Relaxed point defects in CoFe3 (Fm-3m)

Each is one defect in a periodic cell, named by the atoms that it adds and removes. Nearby atoms may have rearranged, and its site needn't be the most stable one. Unless it was free, the lattice is the bulk crystal's, which may come from another functional.

Cu in place of one Fe atom (Co16CuFe47, net moment 155.6 μB), relaxed in r2SCAN:
64
Lattice="-5.6765 5.6765 -5.6765 5.6765 5.6765 -5.6765 5.6765 -5.6765 -5.6765" pbc="T T T"
Fe 4.257 4.257 -12.772
Fe 2.838 0.003 -11.35
Fe 0.003 2.838 -11.35
Co 2.838 2.838 -11.348
Fe 5.673 2.838 -11.35
Fe 2.838 5.673 -11.35
Fe 1.415 1.415 -9.938
Fe 4.261 1.415 -9.938
Fe 7.096 1.42 -9.933
Fe 1.415 4.261 -9.938
Fe 4.261 4.261 -9.938
Fe 1.42 7.096 -9.933
Fe 0.003 0.003 -8.515
Co 2.838 0.005 -8.515
Fe 5.673 0.003 -8.515
Co 8.515 0 -8.515
Co 0.005 2.838 -8.515
Cu 2.838 2.838 -8.515
Co 5.671 2.838 -8.515
Fe 0.003 5.673 -8.515
Co 2.838 5.671 -8.515
Fe 5.673 5.673 -8.515
Co 0 8.515 -8.515
Fe 1.42 -1.419 -7.096
Fe 4.257 -1.419 -7.096
Fe 7.096 -1.42 -7.096
Fe -1.419 1.42 -7.096
Fe 1.415 1.415 -7.092
Fe 4.261 1.415 -7.092
Fe 7.096 1.42 -7.096
Fe -1.419 4.257 -7.096
Fe 1.415 4.261 -7.092
Fe 4.261 4.261 -7.092
Fe -1.42 7.096 -7.096
Fe 1.42 7.096 -7.096
Co 2.838 -2.838 -5.676
Co 0 0 -5.676
Fe 2.838 0.003 -5.68
Co 5.676 0 -5.676
Co -2.838 2.838 -5.676
Fe 0.003 2.838 -5.68
Co 2.838 2.838 -5.682
Fe 5.673 2.838 -5.68
Co 0 5.676 -5.676
Fe 2.838 5.673 -5.68
Fe 4.257 -4.257 -4.257
Fe 1.419 -1.42 -4.257
Fe 4.257 -1.42 -4.257
Fe -1.42 1.419 -4.257
Fe 1.42 1.42 -4.257
Fe 4.257 1.42 -4.257
Fe -4.257 4.257 -4.257
Fe -1.42 4.257 -4.257
Fe 1.42 4.257 -4.257
Fe 4.257 4.257 -4.257
Fe 2.838 -2.838 -2.838
Co 2.838 0 -2.838
Fe -2.838 2.838 -2.838
Co 0 2.838 -2.838
Fe 2.838 2.838 -2.838
Fe 1.419 -1.42 -1.42
Fe -1.42 1.419 -1.42
Fe 1.42 1.42 -1.419
Co 0 0 0

Cu in place of one Co atom (Co15CuFe48, net moment 156.6 μB), relaxed in r2SCAN:
64
Lattice="-5.6765 5.6765 -5.6765 5.6765 5.6765 -5.6765 5.6765 -5.6765 -5.6765" pbc="T T T"
Fe 4.235 4.234 -15.583
Fe 2.842 2.84 -14.19
Co 5.68 2.839 -14.188
Co 2.84 5.679 -14.188
Fe 1.449 1.447 -12.796
Fe 4.262 1.417 -12.766
Fe 7.099 1.417 -12.766
Fe 1.419 4.26 -12.766
Fe 4.265 4.264 -12.771
Fe 1.419 7.098 -12.766
Cu 0.004 0.002 -11.352
Fe 2.824 0.002 -11.352
Co 5.68 0.002 -11.352
Fe 8.536 0.002 -11.352
Fe 0.004 2.823 -11.352
Co 2.844 2.842 -11.352
Fe 5.68 2.84 -11.352
Co 0.004 5.679 -11.352
Fe 2.842 5.679 -11.352
Fe 0.004 8.535 -11.352
Fe 1.449 -1.443 -9.907
Fe 4.262 -1.413 -9.937
Fe 7.099 -1.413 -9.937
Fe -1.441 1.447 -9.907
Fe 1.449 1.447 -9.907
Fe 4.262 1.417 -9.937
Fe 7.099 1.417 -9.937
Fe -1.411 4.26 -9.937
Fe 1.419 4.26 -9.937
Fe 4.266 4.264 -9.933
Fe -1.411 7.098 -9.937
Fe 1.419 7.098 -9.937
Fe 2.842 -2.836 -8.513
Co 5.68 -2.834 -8.515
Fe 0.004 0.002 -8.531
Co 2.844 0.002 -8.511
Fe 5.68 0.002 -8.513
Fe -2.834 2.84 -8.513
Co 0.004 2.842 -8.511
Fe 2.842 2.841 -8.513
Co 5.68 2.839 -8.515
Co -2.832 5.679 -8.515
Fe 0.004 5.679 -8.513
Co 2.84 5.679 -8.515
Fe 4.235 -4.23 -7.12
Fe 1.419 -1.413 -7.094
Fe 4.265 -1.417 -7.09
Fe -1.411 1.417 -7.094
Fe 1.419 1.417 -7.094
Fe 4.266 1.421 -7.09
Fe -4.228 4.234 -7.12
Fe 4.235 4.234 -7.12
Fe -1.415 4.264 -7.09
Fe 1.423 4.264 -7.09
Co 2.84 -2.834 -5.675
Co 0.004 0.002 -5.675
Fe 2.842 0.002 -5.675
Co -2.832 2.839 -5.675
Fe 0.004 2.84 -5.675
Co 2.84 2.839 -5.675
Fe 1.419 -1.413 -4.256
Fe -1.411 1.417 -4.256
Fe 1.419 1.417 -4.256
Fe 0.004 0.002 -2.819
